Relaxed point defects in PbZrO3 (Pbam)

Each is one defect in a periodic cell, named by the atoms that it adds and removes. Nearby atoms may have rearranged, and its site needn't be the most stable one. Unless it was free, the lattice is the bulk crystal's, which may come from another functional.

Sc in place of one Zr atom (O48Pb16ScZr15, charge +1), loosely relaxed in r2SCAN:
80
Lattice="-5.9167 0 8.221 5.9167 0 8.221 0 11.8255 0" pbc="T T T"
O -0.085 8.918 1.785
O 0.274 2.638 1.879
O 0.049 5.851 2.191
O 1.474 6.33 2.226
O -0.035 11.722 2.431
Pb 1.165 1.492 4.023
O -1.307 1.781 4.104
O 1.735 4.103 4.108
Pb -1.827 4.431 4.142
O -1.598 7.695 4.136
O 1.365 9.981 4.119
Pb -1.156 10.432 4.111
Pb 1.663 7.495 4.375
O -2.955 5.903 5.794
O -0.039 11.743 5.825
O 2.901 5.953 6.029
O 3.025 11.801 5.973
Zr 1.42 4.434 6.127
O -0.039 5.874 6.062
O -2.928 11.823 6.065
Zr -1.498 1.484 6.151
Zr 4.42 1.466 6.193
Zr -1.441 7.374 6.223
Zr -4.347 10.37 6.151
Zr 1.561 10.41 6.183
O -2.731 3.105 6.299
O -3.127 8.722 6.301
O 0.223 2.779 6.367
O 3.214 3.12 6.354
O 2.798 8.761 6.397
O -0.11 8.917 6.477
Pb 1.798 7.43 8.148
O 4.772 1.111 8.212
O -1.155 1.188 8.229
Pb -4.673 1.463 8.198
Pb 1.272 1.626 8.248
Pb -1.693 4.4 8.181
O 1.743 4.625 8.226
O -4.086 4.683 8.215
O 4.227 7.122 8.208
Pb 4.738 10.243 8.218
Pb -1.159 10.405 8.155
O -4.724 10.677 8.202
O 1.209 10.745 8.225
Pb 4.112 4.432 8.256
O -1.872 6.944 8.285
Pb -4.271 7.41 8.28
O -3.05 8.769 9.976
O 2.86 8.804 10.012
O -0.061 8.944 9.968
O 0.273 2.761 10.113
O 3.162 3.069 10.053
O -2.599 3.235 10.138
Sc -4.432 4.213 10.242
Zr -1.336 7.523 10.246
Zr -1.503 1.464 10.272
Zr 4.397 1.469 10.265
Zr 1.396 4.496 10.292
Zr 4.414 7.471 10.294
Zr -4.352 10.339 10.281
Zr 1.554 10.402 10.292
O 2.951 0.021 10.444
O -3.037 0.107 10.386
O -0.156 5.822 10.35
O 3.02 5.883 10.535
O -0.051 11.776 10.656
Pb 1.202 1.559 12.305
O -1.317 1.87 12.337
O 1.645 4.102 12.325
O -1.791 7.502 12.251
O 1.363 9.983 12.32
Pb -1.792 4.256 12.413
Pb 1.825 7.424 12.502
Pb -1.137 10.436 12.455
O 0.011 11.815 13.982
O 0.03 5.92 14.228
Zr -1.413 7.338 14.346
Zr 1.439 4.435 14.433
O -0.203 9.013 14.491
O 0.219 2.791 14.565

Sc in place of one Zr atom (O48Pb16ScZr15, charge +3), loosely relaxed in r2SCAN:
80
Lattice="-5.9167 0 8.221 5.9167 0 8.221 0 11.8255 0" pbc="T T T"
O -0.115 8.93 1.705
O 0.249 2.69 1.849
Sc 1.464 4.244 2.051
O 0.1 5.921 2.352
O 0.007 11.708 2.499
O 1.439 6.487 2.576
Pb 1.209 1.461 3.986
O -1.346 1.804 4.101
O 1.776 4.057 4.097
Pb -1.817 4.446 4.073
O -1.651 7.747 4.113
O 1.34 9.573 4.107
Pb -1.259 10.412 4.15
Pb 1.811 7.47 4.585
O 0.288 6.23 5.734
O 0.066 11.804 5.705
O -2.825 5.833 5.819
O 2.975 5.927 5.847
O 3.05 11.717 5.922
Zr -1.504 1.492 6.138
Zr 1.46 4.404 6.096
Zr -4.36 10.383 6.149
O -2.834 11.722 6.058
Zr 4.402 1.456 6.186
Zr -4.444 4.425 6.223
Zr -1.439 7.42 6.195
Zr 1.491 10.414 6.224
O -3.199 8.647 6.327
O 2.66 8.615 6.316
O 0.135 2.895 6.381
O -2.826 3.006 6.411
O 3.15 3.098 6.38
O -0.242 9.058 6.457
O 4.762 1.085 8.21
O -1.148 1.151 8.222
Pb -4.684 1.493 8.18
Pb -1.708 4.363 8.196
O 1.729 4.725 8.195
O -1.767 6.964 8.243
O 4.204 7.088 8.19
Pb 1.748 7.405 8.246
Pb 4.715 10.29 8.215
Pb -1.255 10.388 8.228
O -4.728 10.662 8.208
O 1.229 10.711 8.213
Pb 1.244 1.631 8.268
Pb 4.107 4.387 8.285
O -4.083 4.799 8.264
Pb -4.236 7.415 8.262
O -3.014 8.789 9.885
O 3.136 3.041 10.013
O 2.831 8.779 9.993
O -0.053 8.937 10
O 0.257 2.768 10.109
O -2.623 3.22 10.099
Zr -1.339 7.524 10.223
Zr -1.53 1.438 10.267
Zr 4.402 1.457 10.278
Zr 1.387 4.493 10.284
Zr 4.407 7.497 10.296
Zr -4.384 10.284 10.261
Zr 1.548 10.407 10.306
O -0.154 5.828 10.388
O 2.982 11.819 10.44
O -3.024 0.038 10.457
O 3.06 5.844 10.505
O -0.028 11.794 10.648
O -1.924 7.544 12.235
Pb 1.196 1.574 12.274
O -1.325 1.852 12.336
O 1.672 4.123 12.328
O 1.406 9.972 12.328
Pb -1.74 4.238 12.361
Pb 1.804 7.444 12.512
Pb -1.19 10.446 12.46
O 0.039 0.014 13.992
O 0.131 5.991 14.217
Zr -1.349 7.319 14.411
O -0.252 9.039 14.47
O 0.161 2.852 14.605

Sc in place of one Zr atom (O48Pb16ScZr15, charge +2, atomic moments summing to 0.9 μB), loosely relaxed in r2SCAN:
80
Lattice="-5.9167 0 8.221 5.9167 0 8.221 0 11.8255 0" pbc="T T T"
O -0.125 8.947 1.759
O 0.285 2.638 1.872
O -0.054 5.781 2.209
O 1.262 6.378 2.307
O -0.013 11.721 2.453
Pb 1.177 1.486 4.022
O -1.306 1.795 4.106
O 1.753 4.112 4.094
Pb -1.844 4.434 4.138
O -1.592 7.707 4.125
O 1.355 9.891 4.119
Pb -1.176 10.434 4.112
Pb 1.786 7.545 4.425
O -2.934 5.894 5.802
O -0.01 11.756 5.79
O 0.025 5.931 6.007
O 2.895 5.977 5.982
O 3.03 11.793 5.958
Zr -1.493 1.488 6.149
Zr 1.429 4.428 6.115
Zr -4.346 10.378 6.139
O -2.896 11.794 6.069
Zr 4.423 1.469 6.194
Zr -4.457 4.425 6.231
Zr -1.423 7.376 6.203
Zr 1.546 10.428 6.2
O -2.747 3.083 6.341
O 3.218 3.133 6.347
O -3.15 8.696 6.327
O 2.765 8.725 6.342
O 0.219 2.795 6.367
O -0.125 8.939 6.47
Pb 1.775 7.399 8.138
O 4.776 1.106 8.216
O -1.14 1.169 8.226
Pb -4.662 1.45 8.192
Pb -1.679 4.398 8.192
O 1.752 4.648 8.219
O -4.071 4.754 8.248
O 4.214 7.093 8.202
Pb -4.221 7.447 8.218
Pb 4.735 10.262 8.212
Pb -1.175 10.403 8.157
O -4.717 10.669 8.203
O 1.208 10.749 8.22
Pb 1.272 1.632 8.255
Pb 4.116 4.403 8.26
O -1.839 6.962 8.272
O -3.086 8.71 10.001
O 2.83 8.801 9.991
O -0.074 8.965 9.969
O 0.275 2.759 10.115
O 3.169 3.074 10.055
O -2.6 3.226 10.122
Sc -4.428 4.196 10.247
Zr -1.322 7.523 10.238
Zr -1.506 1.455 10.266
Zr 4.403 1.464 10.274
Zr 1.392 4.498 10.295
Zr 4.371 7.508 10.285
Zr -4.365 10.322 10.27
Zr 1.546 10.411 10.295
O 2.969 0.011 10.446
O -3.017 0.068 10.4
O -0.16 5.82 10.352
O 2.995 5.893 10.549
O -0.043 11.787 10.667
Pb 1.207 1.57 12.289
O -1.313 1.865 12.337
O 1.637 4.108 12.334
O -1.78 7.514 12.256
O 1.373 9.976 12.322
Pb -1.761 4.244 12.405
Pb -1.143 10.446 12.444
Pb 1.809 7.39 12.511
O 0.019 11.817 13.995
O 0.061 5.93 14.236
Zr -1.378 7.335 14.373
O -0.198 9.007 14.51
O 0.216 2.803 14.589

Sc in place of one Zr atom (O96Pb32ScZr31, charge -1), relaxed in r2SCAN:
160
Lattice="0 11.8255 -8.221 0 -11.8255 -8.221 -11.8334 0 -8.221" pbc="T T T"
O -8.89 0.007 -22.475
Pb -10.685 1.566 -20.665
O -10.513 -1.85 -20.565
O -10.2 4.072 -20.547
O -5.912 -0.002 -18.888
O -8.85 -0.029 -18.632
Zr -10.415 -7.382 -18.504
Zr -10.299 -1.465 -18.512
Zr -7.458 1.462 -18.508
Zr -10.414 4.443 -18.517
O -11.647 -9.009 -18.268
O -9.081 -3.111 -18.274
O -6.119 -2.814 -18.266
O -5.725 2.812 -18.261
O -11.659 2.823 -18.248
O -8.702 3.073 -18.236
O -10.056 -7.065 -16.47
O -7.699 -4.774 -16.455
Pb -7.139 -1.535 -16.454
O -10.661 -1.135 -16.451
O -4.741 -1.14 -16.454
O -7.086 1.129 -16.45
O -1.182 1.146 -16.457
Pb -10.618 1.526 -16.462
Pb -4.705 1.523 -16.458
Pb -7.668 4.383 -16.458
O -7.699 7.045 -16.452
Pb -10.088 7.443 -16.463
Pb -10.621 -10.253 -16.418
Pb -7.711 -7.442 -16.418
Pb -10.093 -4.431 -16.432
O -10.047 4.778 -16.448
O -11.618 -9.071 -14.593
O -8.652 -8.725 -14.596
O -9.061 -3.091 -14.648
O -3.152 -3.097 -14.643
O -6.11 -2.816 -14.645
O -11.635 2.811 -14.645
O -5.717 2.808 -14.646
O -8.676 3.094 -14.644
O -2.756 3.108 -14.637
O -9.067 8.731 -14.647
Zr -7.448 -10.371 -14.404
Sc -10.417 -7.377 -14.405
Zr -4.492 -7.383 -14.4
Zr -7.339 -4.45 -14.391
Zr -10.296 -1.474 -14.395
Zr -4.384 -1.468 -14.396
Zr -7.451 1.461 -14.397
Zr -1.537 1.472 -14.403
Zr -10.411 4.445 -14.397
Zr -4.498 4.443 -14.395
Zr -7.344 7.376 -14.398
Zr -10.303 10.356 -14.398
O -5.915 -5.918 -14.259
O -5.918 5.91 -14.25
O -8.876 -0.001 -14.246
O -2.969 0.003 -14.246
O -8.883 -5.892 -14.028
O -2.964 -5.913 -14.015
O -5.919 -0.005 -14.014
O -0.03 -0.036 -14.029
O -8.876 5.912 -14.012
O -2.966 5.913 -14.013
Pb -7.784 -7.421 -12.438
Pb -10.064 -4.521 -12.394
Pb -1.772 4.463 -12.38
Pb -4.764 -10.36 -12.347
O -7.248 -10.009 -12.339
O -4.281 -7.752 -12.342
Pb -1.804 -7.38 -12.344
Pb -4.114 -4.449 -12.339
O -7.536 -4.072 -12.344
O -1.633 -4.08 -12.345
O -10.514 -1.84 -12.344
O -4.593 -1.845 -12.342
Pb -7.079 -1.476 -12.34
Pb -1.15 -1.444 -12.331
Pb -10.677 1.462 -12.341
Pb -4.759 1.465 -12.339
O -7.242 1.836 -12.347
O -1.331 1.831 -12.342
O -10.197 4.066 -12.348
O -4.293 4.069 -12.348
Pb -7.727 4.442 -12.338
Pb -10.035 7.381 -12.333
Pb -4.115 7.379 -12.347
O -7.551 7.754 -12.344
O -4.592 9.983 -12.341
Pb -7.071 10.356 -12.336
O -8.894 -5.897 -10.657
O -2.956 -5.918 -10.673
O -5.918 -0.005 -10.671
O -8.875 5.909 -10.679
O -2.956 5.906 -10.675
O -0.017 -0.02 -10.647
O -8.869 -0.007 -10.459
O -5.896 -5.894 -10.41
O -0.002 -5.911 -10.447
O -2.968 0.001 -10.44
O -5.912 5.917 -10.447
O -0.012 5.908 -10.445
Zr -1.535 -10.36 -10.293
Zr -4.499 -7.379 -10.29
Zr -7.349 -4.457 -10.302
Zr -1.424 -4.446 -10.293
Zr -10.295 -1.469 -10.293
Zr -4.384 -1.47 -10.29
Zr -7.456 1.466 -10.294
Zr -1.529 1.459 -10.293
Zr -4.493 4.443 -10.3
Zr -7.345 7.375 -10.29
Zr -1.427 7.379 -10.288
Zr -4.381 10.358 -10.289
O -5.715 2.803 -10.061
O -8.683 3.091 -10.061
O -2.763 -8.729 -10.046
O -9.051 -3.074 -10.011
O -3.159 -3.104 -10.046
O -6.117 -2.815 -10.043
O -0.198 -2.823 -10.039
O -2.775 3.082 -10.029
O -3.16 8.722 -10.042
O -0.197 9.008 -10.04
Pb -1.736 -7.436 -8.231
O -4.127 -7.055 -8.231
O -1.785 -4.787 -8.235
Pb -4.174 -4.387 -8.229
Pb -7.136 -1.548 -8.243
Pb -1.21 -1.53 -8.237
O -10.659 -1.135 -8.234
O -4.74 -1.139 -8.233
O -7.094 1.14 -8.238
O -1.18 1.133 -8.229
Pb -4.695 1.529 -8.247
Pb -1.743 4.373 -8.246
O -4.137 4.771 -8.236
O -1.788 7.043 -8.232
Pb -4.174 7.437 -8.229
Pb -1.204 10.302 -8.228
O -3.159 -3.097 -6.423
O -6.111 -2.823 -6.426
O -0.193 -2.813 -6.422
O -5.704 2.797 -6.407
O -2.758 3.097 -6.425
O -0.186 8.991 -6.437
Zr -1.406 -4.463 -6.175
Zr -4.382 -1.471 -6.177
Zr -1.534 1.463 -6.176
Zr -1.423 7.375 -6.176
O -0.017 -5.905 -5.996
O -2.964 0.003 -6.025
O -0.007 5.904 -6.022
O -5.92 -0.01 -5.788
O -0.002 -0.002 -5.793
O -1.64 -4.073 -4.118
Pb -1.151 -1.473 -4.125
O -1.328 1.842 -4.124
O -0.005 -0.003 -2.457
O -2.961 -0.001 -2.215

Ti in place of one Zr atom (O48Pb16TiZr15), loosely relaxed in r2SCAN:
80
Lattice="-5.9167 0 8.221 5.9167 0 8.221 0 11.8255 0" pbc="T T T"
O -0.138 8.948 1.782
O 0.274 2.916 1.889
Zr -1.424 7.376 2.045
Ti 1.355 4.505 2.059
O 0.023 5.809 2.16
O 0.012 0.01 2.411
Pb 1.156 1.609 4.047
O 1.568 4.163 4.016
O -1.301 1.86 4.102
Pb -1.8 4.439 4.103
Pb 1.811 7.334 4.061
O -1.624 7.709 4.103
O 1.338 9.967 4.107
Pb -1.11 10.408 4.138
O -2.97 5.908 5.842
O 2.923 5.937 5.813
O 0.002 11.81 5.796
O -0.007 5.907 6.007
O -2.92 11.816 5.998
O 3.01 11.81 6.042
Zr 1.433 4.47 6.138
Zr 1.561 10.38 6.149
Zr -1.516 1.484 6.163
Zr 4.403 1.486 6.164
Zr -1.409 7.372 6.17
Zr -4.357 10.375 6.166
O 0.22 2.805 6.341
O 3.131 3.082 6.344
O -2.777 3.08 6.411
O -3.146 8.719 6.381
O 2.802 8.756 6.442
O -0.166 8.991 6.413
O -1.161 1.168 8.218
O 4.769 1.234 8.234
Pb 1.228 1.564 8.19
Pb 4.175 4.396 8.198
O 1.768 4.722 8.205
O 4.152 7.015 8.217
O -1.775 7.055 8.218
Pb -4.167 7.442 8.239
Pb 1.768 7.464 8.201
Pb -1.166 10.296 8.207
Pb 4.739 10.274 8.199
O -4.703 10.674 8.216
O 1.195 10.695 8.219
Pb -4.667 1.664 8.268
Pb -1.816 4.401 8.32
O -4.21 4.635 8.319
O -3.128 8.73 10.033
O 2.839 8.759 10.005
O -0.132 8.948 10.008
O 0.222 2.794 10.058
O -2.758 3.095 10.146
O 3.18 3.121 10.071
Zr -1.511 1.449 10.278
Zr 4.381 1.469 10.273
Zr 1.427 4.459 10.275
Zr -1.416 7.391 10.266
Zr -4.363 10.37 10.277
Zr 1.559 10.362 10.278
O 2.962 0.032 10.41
O -0.081 5.834 10.4
O -2.931 11.813 10.423
O -3.046 5.865 10.538
O 2.942 5.928 10.627
O 0.001 11.788 10.661
Pb -1.87 4.407 12.162
Pb 1.169 1.492 12.346
O -1.287 1.831 12.331
O 1.62 4.09 12.34
O -1.654 7.689 12.312
O 1.362 9.967 12.323
Pb 1.829 7.393 12.388
Pb -1.127 10.398 12.36
O 0.005 11.801 13.998
O 0.014 5.918 14.297
Zr 1.428 4.453 14.396
Zr -1.427 7.361 14.367
O 0.219 2.798 14.606
O -0.179 8.99 14.615

Ti in place of one Zr atom (O48Pb16TiZr15, charge +2), loosely relaxed in r2SCAN:
80
Lattice="-5.9167 0 8.221 5.9167 0 8.221 0 11.8255 0" pbc="T T T"
O 0.244 2.936 1.834
O -0.096 8.919 1.759
Ti 1.267 4.519 1.98
Zr -1.463 7.406 2.04
O -0.065 5.778 2.122
O -0.02 0.015 2.371
Pb 1.171 1.512 3.997
O 1.59 4.089 3.991
Pb -1.789 4.43 3.974
O -1.348 1.866 4.093
O -1.575 7.675 4.107
O 1.333 9.999 4.108
Pb 1.733 7.446 4.168
Pb -1.145 10.328 4.256
O 3.304 5.572 5.539
O 0.076 0.059 5.823
O -2.821 5.823 5.924
O 0.274 6.099 6.017
O -2.837 11.728 5.986
O 3.092 11.756 5.967
Zr -1.526 1.487 6.145
Zr 1.449 4.396 6.133
Zr 4.418 1.538 6.17
Zr -1.36 7.327 6.181
Zr -4.371 10.405 6.166
Zr 1.575 10.396 6.163
O 2.668 8.589 6.312
O -3.188 8.677 6.338
O -0.257 9.093 6.335
O 0.097 2.93 6.375
O 2.969 2.943 6.54
O -2.89 2.987 6.482
Pb 1.27 1.543 8.144
O -1.217 1.182 8.232
O 4.716 1.21 8.222
Pb -4.689 1.652 8.23
Pb -1.796 4.39 8.188
Pb 4.184 4.378 8.21
O 1.699 4.816 8.208
O 4.106 7.036 8.171
O -1.69 7.069 8.247
Pb -4.177 7.432 8.221
Pb 1.731 7.47 8.237
Pb -1.193 10.262 8.196
O -4.704 10.683 8.211
O 1.191 10.657 8.224
O -4.202 4.722 8.334
Pb 4.743 10.289 8.266
O -0.085 8.886 10.034
O 2.897 8.851 10.008
O 0.301 2.729 10.058
O -2.695 3.203 10.123
O 3.174 3.163 10.099
O -3.068 8.774 10.051
Zr -1.488 1.448 10.234
Zr 4.359 1.442 10.268
Zr 1.403 4.454 10.278
Zr -1.473 7.434 10.314
Zr 1.527 10.337 10.305
Zr -4.37 10.382 10.279
O 2.835 0.125 10.43
O -2.995 0.09 10.495
O -3.101 5.901 10.622
O 2.853 5.981 10.573
O -0.394 5.532 10.741
O -0.066 0.005 10.751
Pb -2.07 4.413 11.919
Pb 1.268 1.488 12.204
O -1.371 2.312 12.348
O -1.634 7.762 12.339
O 1.357 9.974 12.34
O 1.662 4.11 12.351
Pb -1.189 10.366 12.449
Pb 1.816 7.424 12.518
O 0.047 0.107 13.951
O 0.236 6.108 14.31
Zr 1.444 4.446 14.38
Zr -1.375 7.353 14.361
O -0.243 9.058 14.585
O 0.092 2.957 14.746

Ti in place of one Zr atom (O48Pb16TiZr15, charge -2), relaxed in r2SCAN:
80
Lattice="-5.9167 0 8.221 5.9167 0 8.221 0 11.8255 0" pbc="T T T"
O -0.118 8.937 1.755
Zr -1.357 7.358 2.03
O 0.253 2.791 2.15
O 0.122 5.867 2.116
O -0.059 11.764 2.358
Pb 1.229 1.767 4.012
O 1.671 4.174 4.03
Pb -1.787 4.392 3.987
Pb 1.768 7.223 4.003
O -1.435 1.767 4.146
O -1.559 7.714 4.082
O 1.313 10.009 4.102
Pb -1.116 10.45 4.111
O -2.967 5.95 5.846
O 2.927 5.956 5.798
O 0.022 5.918 5.947
O -0.104 11.708 5.878
O -2.982 0.044 6.055
O 2.901 0.07 6.122
Zr 4.397 1.48 6.137
Zr -1.373 7.389 6.139
Zr 1.555 10.377 6.127
Zr -1.523 1.489 6.187
O 0.273 2.737 6.22
Zr -4.45 4.461 6.247
Zr 1.413 4.452 6.172
Zr -4.35 10.381 6.166
O 3.188 3.159 6.266
O -3.07 8.771 6.35
O -2.813 3.065 6.522
O 2.864 8.816 6.498
O -0.074 8.938 6.456
O -1.073 1.156 8.224
O 4.706 1.446 8.221
Pb 1.267 1.482 8.183
Pb -4.691 1.756 8.243
O -5.083 4.073 8.24
Pb 4.29 4.374 8.213
O 1.674 4.667 8.217
O 4.179 7.035 8.222
O -1.669 7.157 8.228
Pb -4.08 7.448 8.217
Pb 1.785 7.51 8.212
Pb -1.152 10.301 8.185
Pb 4.785 10.257 8.163
O -4.673 10.608 8.215
O 1.203 10.733 8.225
Pb -1.915 4.562 8.353
O -2.882 3.059 10.04
O 2.831 8.756 10.026
O -0.107 8.978 10.007
Ti -4.449 4.464 10.128
O -3.111 8.73 10.071
Zr -1.527 1.485 10.246
O 0.26 2.75 10.244
O 3.205 3.164 10.164
Zr 4.41 1.482 10.29
Zr 1.41 4.455 10.256
Zr -1.371 7.416 10.311
Zr -4.355 10.374 10.261
Zr 1.563 10.385 10.288
O -2.944 0.002 10.356
O 2.936 0.059 10.358
O 0.07 5.968 10.512
O -2.939 5.895 10.629
O 2.987 5.918 10.629
O -0.058 11.753 10.601
O -1.446 1.707 12.292
Pb 1.203 1.666 12.343
Pb -1.874 4.405 12.341
Pb 1.854 7.37 12.326
O -1.594 7.751 12.344
O 1.316 10.009 12.327
Pb -1.134 10.458 12.293
O 1.71 4.105 12.366
O -0.108 11.706 14.101
O 0.25 2.701 14.28
O -0.011 5.876 14.275
Zr -1.405 7.381 14.369
O -0.104 8.922 14.684

Ti in place of one Zr atom (O48Pb16TiZr15, charge -4), loosely relaxed in r2SCAN:
80
Lattice="-5.9167 0 8.221 5.9167 0 8.221 0 11.8255 0" pbc="T T T"
Zr -1.394 7.401 2.035
O -0.207 9.067 1.964
O 0.205 2.837 2.076
Ti 1.305 4.481 2.098
O 0.098 0.046 2.329
O -0.088 5.766 2.343
Pb 1.162 1.537 3.946
Pb -1.709 4.471 3.909
O -1.291 1.668 4.111
O 1.573 4.117 4.122
O -1.563 7.778 4.09
O 1.519 10.012 4.064
Pb -1.155 10.208 4.136
Pb 1.811 7.442 4.202
O -2.885 5.887 5.442
O 0.166 0.07 5.912
O 3.057 5.771 5.943
O -0.249 9.122 6.036
O -2.768 11.605 6.042
O -3.129 2.654 6.069
O 0.01 5.957 6.063
Zr 1.555 10.375 6.124
Zr -1.528 1.416 6.169
Zr 4.421 1.462 6.156
Zr -4.278 4.476 6.249
Zr 1.375 4.452 6.162
Zr -1.504 7.381 6.167
Zr -4.357 10.359 6.173
O 3.118 11.694 6.209
O 2.718 8.605 6.285
O 0.107 2.861 6.403
O 3.025 2.962 6.445
O -3.164 8.671 6.503
Pb 4.134 4.384 8.106
Pb 4.737 10.38 8.142
O -1.243 1.228 8.212
Pb 1.133 1.618 8.164
O 1.726 4.681 8.24
O 4.239 7.11 8.215
Pb -4.216 7.244 8.238
Pb 1.675 7.521 8.205
O -0.888 7.747 8.176
O 1.241 10.274 8.205
O -4.754 10.636 8.205
O 4.769 1.262 8.252
Pb -4.694 1.788 8.289
Pb -1.915 4.785 8.274
Pb -1.196 10.073 8.251
O -4.636 4.466 8.438
O -3.061 8.708 9.935
O 0.166 2.822 10.062
O 3.134 3.077 10.12
Zr -1.47 7.234 10.139
O 2.772 8.676 10.125
O -2.87 3.081 10.214
Zr -4.354 10.342 10.225
Zr 4.373 1.436 10.295
Zr -1.522 1.458 10.255
Zr 1.367 4.448 10.292
Zr 1.521 10.379 10.297
O 3.016 11.766 10.269
O -0.208 9.018 10.371
O -2.932 11.802 10.379
O -0.003 11.803 10.472
O -3.2 5.874 10.595
O 3.004 5.878 10.621
O 0.199 6.095 10.655
Pb -1.94 4.309 12.145
Pb 1.706 7.328 12.177
Pb -1.127 10.168 12.219
O -1.376 1.797 12.339
O 1.523 4.089 12.332
O -1.719 7.586 12.301
O 1.419 10.115 12.349
Pb 1.271 1.693 12.57
O 0.124 0.094 14.155
O 0.213 6.02 14.349
Zr -1.366 7.317 14.373
O -0.273 9.077 14.442
O 0.111 2.917 14.564

Ti in place of one Zr atom (O48Pb16TiZr15, charge -3, atomic moments summing to 0.9 μB), loosely relaxed in r2SCAN:
80
Lattice="-5.9167 0 8.221 5.9167 0 8.221 0 11.8255 0" pbc="T T T"
O 0.129 2.807 1.999
Zr -1.356 7.372 2.027
O -0.268 9.114 1.987
Ti 1.425 4.44 2.079
O -0.078 5.839 2.325
O 0.047 0.037 2.393
Pb 1.148 1.547 3.899
Pb -1.553 4.53 3.879
O -1.38 1.75 4.131
O 1.62 4.197 4.089
O -1.654 7.764 4.098
O 1.418 9.995 4.087
Pb -1.189 10.176 4.125
Pb 1.764 7.465 4.308
O -2.891 5.823 5.444
O 0.107 0.095 5.922
O 3.049 5.827 5.909
O 0.03 5.976 5.994
Zr 1.412 4.462 6.148
O -0.283 9.089 6.098
Zr 1.504 10.401 6.139
O 3.068 11.715 6.116
O -2.903 11.775 6.123
Zr -1.543 1.473 6.169
Zr 4.405 1.454 6.157
Zr -1.55 7.31 6.227
Zr -4.368 10.362 6.204
O 2.664 8.62 6.279
O 0.128 2.894 6.415
O 3.059 3.002 6.421
O -2.847 3.063 6.445
O -3.165 8.696 6.452
Pb 1.149 1.59 8.144
Pb 4.133 4.361 8.145
O -1.201 1.173 8.234
O 4.734 1.186 8.225
O 1.735 4.734 8.211
Pb -4.206 7.127 8.244
O 4.165 7.141 8.225
Pb 1.664 7.477 8.222
O -0.999 7.657 8.241
Pb -1.23 10.05 8.162
O 1.192 10.367 8.222
Pb 4.701 10.367 8.229
O -4.81 10.649 8.23
Pb -4.684 1.832 8.278
O -4.403 4.391 8.329
Pb -1.927 4.578 8.297
O 0.189 2.795 10.036
O 3.125 3.086 10.044
O -3.097 8.743 9.955
O 2.738 8.682 10.123
Zr -1.533 1.436 10.246
O -2.839 3.019 10.231
Zr -4.374 10.337 10.242
Zr 4.372 1.445 10.289
Zr 1.404 4.427 10.273
Zr -1.443 7.405 10.281
Zr 1.526 10.346 10.309
O 2.959 11.8 10.313
O -2.917 5.864 10.373
O 0.017 5.935 10.404
O -0.211 9.084 10.4
O -2.951 11.799 10.444
O 2.973 5.883 10.612
O 0.037 0.03 10.663
Pb -1.869 4.365 12.144
Pb 1.833 7.383 12.193
Pb 1.14 1.461 12.311
O -1.303 1.837 12.336
O 1.411 4.049 12.307
O -1.695 7.638 12.345
O 1.475 10.08 12.378
Pb -1.144 10.283 12.357
O 0.054 0.046 14.018
Zr 1.487 4.437 14.298
O 0.165 6.026 14.38
Zr -1.385 7.356 14.41
O -0.292 9.103 14.482
O 0.118 2.885 14.601

Ti in place of one Zr atom (O48Pb16TiZr15, charge -1, atomic moments summing to 0.9 μB), loosely relaxed in r2SCAN:
80
Lattice="-5.9167 0 8.221 5.9167 0 8.221 0 11.8255 0" pbc="T T T"
O -0.169 8.999 1.785
O 0.264 2.85 1.894
Ti 1.44 4.429 2.039
O 0.061 5.945 2.15
Zr -1.371 7.338 2.051
O 0.009 0.003 2.413
Pb 1.163 1.642 3.99
Pb 1.75 7.241 4.007
O -1.3 1.844 4.103
O 1.568 4.146 4.113
Pb -1.764 4.454 4.127
O -1.602 7.73 4.111
O 1.324 9.971 4.103
Pb -1.111 10.387 4.101
O -2.967 5.919 5.789
O 2.923 5.943 5.798
O -0.027 11.788 5.814
O -2.97 0.025 5.996
O -0.033 5.89 6.042
O 2.981 0 6.056
Zr 1.551 10.368 6.14
Zr -1.509 1.468 6.162
Zr 4.39 1.48 6.17
Zr 1.427 4.457 6.159
Zr -1.422 7.384 6.172
Zr -4.361 10.35 6.177
O 0.215 2.799 6.397
O -2.745 3.098 6.366
O 3.156 3.097 6.39
O -3.123 8.742 6.39
O -0.154 8.977 6.435
O 2.813 8.778 6.456
O -1.178 1.152 8.222
O 4.777 1.206 8.228
Pb 1.223 1.56 8.21
Pb 4.2 4.405 8.241
O -4.164 4.734 8.209
O 1.807 4.768 8.226
O -1.785 7.035 8.222
O 4.148 7.033 8.209
Pb 1.777 7.463 8.212
Pb -1.178 10.29 8.201
Pb 4.722 10.273 8.201
O -4.718 10.701 8.216
O 1.186 10.696 8.22
Pb -4.677 1.623 8.261
Pb -1.815 4.386 8.279
Pb -4.185 7.346 8.276
O 0.191 2.828 10.025
O 3.163 3.093 10.04
O -3.146 8.719 10.04
O 2.785 8.743 10.042
O -0.171 8.987 10.024
O -2.773 3.076 10.121
Zr -1.51 1.463 10.284
Zr 4.389 1.475 10.269
Zr 1.432 4.448 10.279
Zr -1.418 7.382 10.271
Zr -4.364 10.359 10.273
Zr 1.553 10.367 10.272
O 2.982 0.008 10.411
O -0.008 5.899 10.418
O -2.94 11.822 10.419
O -3.001 5.878 10.568
O 2.975 5.913 10.636
O 0.005 11.813 10.658
Pb -1.895 4.406 12.223
O -1.311 1.83 12.34
O 1.646 4.075 12.32
Pb 1.852 7.398 12.302
O -1.646 7.714 12.31
O 1.34 9.987 12.326
Pb -1.126 10.38 12.345
Pb 1.165 1.488 12.404
O -0.007 11.803 14.003
O -0.017 5.906 14.256
Zr 1.425 4.467 14.383
Zr -1.44 7.37 14.355
O 0.24 2.78 14.58
O -0.182 8.999 14.611
